Relaxed structures: R-3m PdCoO2(0001) on Fm-3m Al(111)

7 cells of PdCoO2(0001) on 7 of Al(111), with [14-50] along [2-31]; the film is strained by −0.1% and −0.1% in the plane and +0.3% along its normal. The learned potential PET-MAD placed the film on the substrate, for up to three pairs of terminations. DFT then relaxed up to 6 Å on each side of the interface, with the rest of the substrate held and the rest of the film rigid, and the same atoms of each slab alone.

The interface (42 Al, 14 Co, 28 O and 14 Pd atoms), relaxed in r2SCAN+rVV10:
98
Lattice="-1.4063 7.3076 0 -5.6254 -4.8717 0 0 0 38.4" pbc="T T F"
Al -5.627 -1.633 7.535
Al -2.814 -1.633 7.535
Al -4.221 0.803 7.535
Al -1.408 0.803 7.535
Al -5.627 3.239 7.535
Al -2.814 3.239 7.535
Al -1.408 5.675 7.535
Al -5.624 -3.252 9.853
Al -4.217 -0.816 9.853
Al -1.405 -0.816 9.853
Al -5.624 1.62 9.853
Al -2.811 1.62 9.853
Al -4.217 4.056 9.853
Al -1.405 4.056 9.853
Al -4.219 -2.436 12.15
Al -5.625 0 12.15
Al -2.813 0 12.15
Al 0 0 12.15
Al -4.219 2.436 12.15
Al -1.406 2.436 12.15
Al -2.813 4.872 12.15
Al -5.625 -1.624 14.446
Al -2.813 -1.624 14.446
Al -4.219 0.812 14.446
Al -1.406 0.812 14.446
Al -5.625 3.248 14.446
Al -2.813 3.248 14.446
Al -1.406 5.684 14.446
Al -4.251 -0.817 16.732
Al -1.401 -0.832 16.726
Al -2.802 1.663 16.723
Al -5.613 -3.252 16.762
Al -5.619 1.631 16.787
Al -4.222 4.06 16.773
Al -1.407 4.066 16.808
Al -2.869 0.053 18.82
Al -1.455 7.165 19.042
Al -4.256 -2.417 19.097
Al -5.636 0.086 19.118
Al -1.248 2.374 19.066
Al -4.092 2.527 19.103
Al -2.893 4.864 19.094
Pd -5.647 -3.867 21.047
Pd -5.243 -1.238 21.049
Pd -4.394 4.366 21.036
Pd -1.736 5.494 21.043
Pd -2.562 -0.178 21.077
Pd -4.831 1.51 21.062
Pd -2.329 2.674 21.074
O -5.612 -3.967 23.2
O -5.208 -1.189 23.196
O -2.596 -0.144 23.217
O -4.808 1.594 23.205
O -2.202 2.639 23.207
O -4.406 4.38 23.195
O -1.793 5.427 23.192
Co -3.601 -1.42 24.163
Co -0.99 -0.374 24.163
Co -5.813 0.32 24.161
Co -3.201 1.363 24.169
Co -0.589 2.409 24.162
Co -5.411 3.105 24.16
Co -2.8 4.149 24.16
O -4.608 -2.696 25.122
O -1.994 -1.651 25.123
O -4.208 0.086 25.125
O -1.591 1.133 25.126
O -6.413 1.828 25.122
O -3.805 2.876 25.124
O -1.193 3.917 25.122
Pd -4.608 -2.694 27.114
Pd -1.996 -1.65 27.114
Pd -4.206 0.09 27.114
Pd -1.595 1.134 27.114
Pd -6.416 1.83 27.114
Pd -3.805 2.874 27.114
Pd -1.193 3.918 27.114
O -4.609 -2.692 29.077
O -1.998 -1.648 29.077
O -4.208 0.092 29.077
O -1.596 1.136 29.077
O -6.418 1.832 29.077
O -3.806 2.876 29.077
O -1.194 3.92 29.077
Co -5.614 -3.966 30.065
Co -5.212 -1.183 30.065
Co -2.6 -0.139 30.065
Co -4.81 1.601 30.065
Co -2.199 2.645 30.065
Co -4.408 4.385 30.065
Co -1.797 5.429 30.065
O -3.604 -1.414 30.932
O -0.993 -0.37 30.932
O -5.814 0.326 30.932
O -3.203 1.37 30.932
O -0.591 2.414 30.932
O -5.412 3.11 30.932
O -2.801 4.154 30.932

The strained slab of R-3m PdCoO2(0001) alone (14 Co, 28 O and 14 Pd atoms), relaxed in r2SCAN+rVV10:
56
Lattice="-1.4063 7.3076 0 -5.6254 -4.8717 0 0 0 23.04" pbc="T T F"
Pd -5.61 -3.968 6.615
Pd -5.208 -1.184 6.615
Pd -2.596 -0.14 6.615
Pd -4.806 1.6 6.615
Pd -2.195 2.644 6.615
Pd -4.405 4.383 6.615
Pd -1.793 5.427 6.615
O -5.611 -3.973 8.666
O -5.209 -1.189 8.666
O -2.597 -0.145 8.666
O -4.807 1.595 8.666
O -2.196 2.638 8.666
O -4.406 4.379 8.666
O -1.794 5.423 8.666
Co -3.602 -1.421 9.625
Co -0.99 -0.377 9.625
Co -5.812 0.319 9.625
Co -3.2 1.363 9.625
Co -0.589 2.407 9.625
Co -5.41 3.103 9.625
Co -2.798 4.146 9.625
O -4.607 -2.697 10.59
O -1.995 -1.653 10.59
O -4.205 0.087 10.59
O -1.593 1.131 10.59
O -6.415 1.826 10.59
O -3.803 2.87 10.59
O -1.191 3.914 10.59
Pd -4.608 -2.696 12.591
Pd -1.996 -1.652 12.591
Pd -4.206 0.088 12.591
Pd -1.594 1.132 12.591
Pd -6.416 1.828 12.591
Pd -3.804 2.872 12.591
Pd -1.192 3.916 12.591
O -4.609 -2.694 14.555
O -1.997 -1.65 14.555
O -4.207 0.09 14.555
O -1.595 1.134 14.555
O -6.417 1.83 14.555
O -3.805 2.874 14.555
O -1.193 3.918 14.555
Co -5.613 -3.968 15.542
Co -5.212 -1.185 15.542
Co -2.6 -0.141 15.542
Co -4.81 1.599 15.542
Co -2.198 2.643 15.542
Co -4.408 4.383 15.542
Co -1.796 5.427 15.542
O -3.604 -1.416 16.41
O -0.992 -0.372 16.41
O -5.814 0.324 16.41
O -3.202 1.368 16.41
O -0.59 2.412 16.41
O -5.412 3.108 16.41
O -2.8 4.152 16.41

The interface (42 Al, 14 Co, 28 O and 14 Pd atoms), relaxed in r2SCAN+rVV10:
98
Lattice="-1.4063 7.3076 0 -5.6254 -4.8717 0 0 0 38.4" pbc="T T F"
Al -5.627 -1.633 7.455
Al -2.814 -1.633 7.455
Al -4.221 0.803 7.455
Al -1.408 0.803 7.455
Al -5.627 3.239 7.455
Al -2.814 3.239 7.455
Al -1.408 5.675 7.455
Al -5.624 -3.252 9.773
Al -4.217 -0.816 9.773
Al -1.405 -0.816 9.773
Al -5.624 1.62 9.773
Al -2.811 1.62 9.773
Al -4.217 4.056 9.773
Al -1.405 4.056 9.773
Al -4.219 -2.436 12.069
Al -5.625 0 12.069
Al -2.813 0 12.069
Al 0 0 12.069
Al -4.219 2.436 12.069
Al -1.406 2.436 12.069
Al -2.813 4.872 12.069
Al -5.625 -1.624 14.366
Al -2.813 -1.624 14.366
Al -4.219 0.812 14.366
Al -1.406 0.812 14.366
Al -5.625 3.248 14.366
Al -2.813 3.248 14.366
Al -1.406 5.684 14.366
Al -5.613 -3.212 16.62
Al -5.68 1.614 16.636
Al -4.196 4.024 16.628
Al -4.201 -0.824 16.736
Al -1.415 -0.782 16.734
Al -2.845 1.61 16.74
Al -1.406 4.059 16.776
Al -5.808 -3.844 19.233
Al -3.237 -2.742 19.233
Al -5.43 -1.035 19.201
Al -2.801 0.019 19.179
Al -4.976 1.787 19.232
Al -2.407 2.824 19.2
Al -1.985 5.587 19.201
O -5.416 -1.02 21.049
O -2.804 0.024 21.039
O -2.404 2.809 21.049
O -1.998 5.594 21.05
O -5.818 -3.806 21.07
O -3.209 -2.756 21.071
O -5.01 1.766 21.07
Co -4.815 -2.527 22.083
Co -2.2 -1.481 22.075
Co -4.41 0.255 22.075
Co -1.802 1.3 22.075
Co -6.62 1.995 22.083
Co -4.008 3.042 22.083
Co -1.398 4.085 22.074
O -3.806 -1.25 23.024
O -1.198 -0.206 23.024
O -6.016 0.485 23.025
O -3.406 1.53 23.024
O -0.799 2.577 23.025
O -5.616 3.273 23.031
O -3.002 4.32 23.025
Pd -3.807 -1.25 25.03
Pd -1.196 -0.207 25.03
Pd -6.017 0.487 25.031
Pd -3.406 1.532 25.03
Pd -0.796 2.577 25.031
Pd -5.616 3.273 25.033
Pd -3.002 4.318 25.031
O -3.805 -1.251 27.022
O -1.193 -0.207 27.022
O -6.015 0.489 27.022
O -3.403 1.533 27.022
O -0.791 2.577 27.022
O -5.613 3.273 27.022
O -3.002 4.317 27.022
Co -5.815 -3.803 27.979
Co -3.203 -2.759 27.979
Co -5.413 -1.019 27.979
Co -2.801 0.025 27.979
Co -5.011 1.764 27.979
Co -2.399 2.808 27.979
Co -1.997 5.592 27.979
O -4.81 -2.527 28.918
O -2.199 -1.483 28.918
O -4.409 0.257 28.918
O -1.797 1.301 28.918
O -6.619 1.997 28.918
O -4.007 3.041 28.918
O -1.395 4.085 28.918
Pd -4.814 -2.51 30.985
Pd -2.203 -1.466 30.985
Pd -4.413 0.273 30.985
Pd -1.801 1.317 30.985
Pd -6.622 2.013 30.985
Pd -4.011 3.057 30.985
Pd -1.399 4.101 30.985

The strained slab of R-3m PdCoO2(0001) alone (14 Co, 28 O and 14 Pd atoms), relaxed in r2SCAN+rVV10:
56
Lattice="-1.4063 7.3076 0 -5.6254 -4.8717 0 0 0 23.04" pbc="T T F"
O -5.816 -3.8 6.599
O -3.204 -2.756 6.599
O -5.415 -1.016 6.599
O -2.803 0.028 6.599
O -5.013 1.768 6.599
O -2.401 2.812 6.599
O -1.999 5.596 6.599
Co -4.812 -2.524 7.48
Co -2.2 -1.48 7.48
Co -4.41 0.26 7.48
Co -1.798 1.304 7.48
Co -6.62 2 7.48
Co -4.008 3.044 7.481
Co -1.397 4.088 7.48
O -3.807 -1.248 8.468
O -1.195 -0.204 8.468
O -6.017 0.492 8.468
O -3.405 1.536 8.468
O -0.793 2.58 8.468
O -5.616 3.276 8.468
O -3.004 4.32 8.468
Pd -3.807 -1.248 10.447
Pd -1.195 -0.205 10.447
Pd -6.017 0.492 10.447
Pd -3.405 1.536 10.447
Pd -0.794 2.579 10.447
Pd -5.615 3.275 10.447
Pd -3.004 4.319 10.447
O -3.807 -1.25 12.448
O -1.195 -0.206 12.448
O -6.016 0.49 12.448
O -3.405 1.534 12.448
O -0.793 2.578 12.448
O -5.615 3.274 12.448
O -3.003 4.318 12.448
Co -5.816 -3.802 13.405
Co -3.204 -2.758 13.405
Co -5.414 -1.018 13.405
Co -2.803 0.026 13.405
Co -5.013 1.766 13.405
Co -2.401 2.81 13.405
Co -1.999 5.593 13.405
O -4.812 -2.526 14.344
O -2.2 -1.482 14.344
O -4.41 0.258 14.344
O -1.798 1.302 14.344
O -6.62 1.998 14.344
O -4.008 3.042 14.344
O -1.396 4.086 14.344
Pd -4.816 -2.509 16.411
Pd -2.204 -1.465 16.411
Pd -4.414 0.274 16.411
Pd -1.802 1.318 16.411
Pd -6.624 2.014 16.411
Pd -4.012 3.058 16.411
Pd -1.4 4.102 16.411
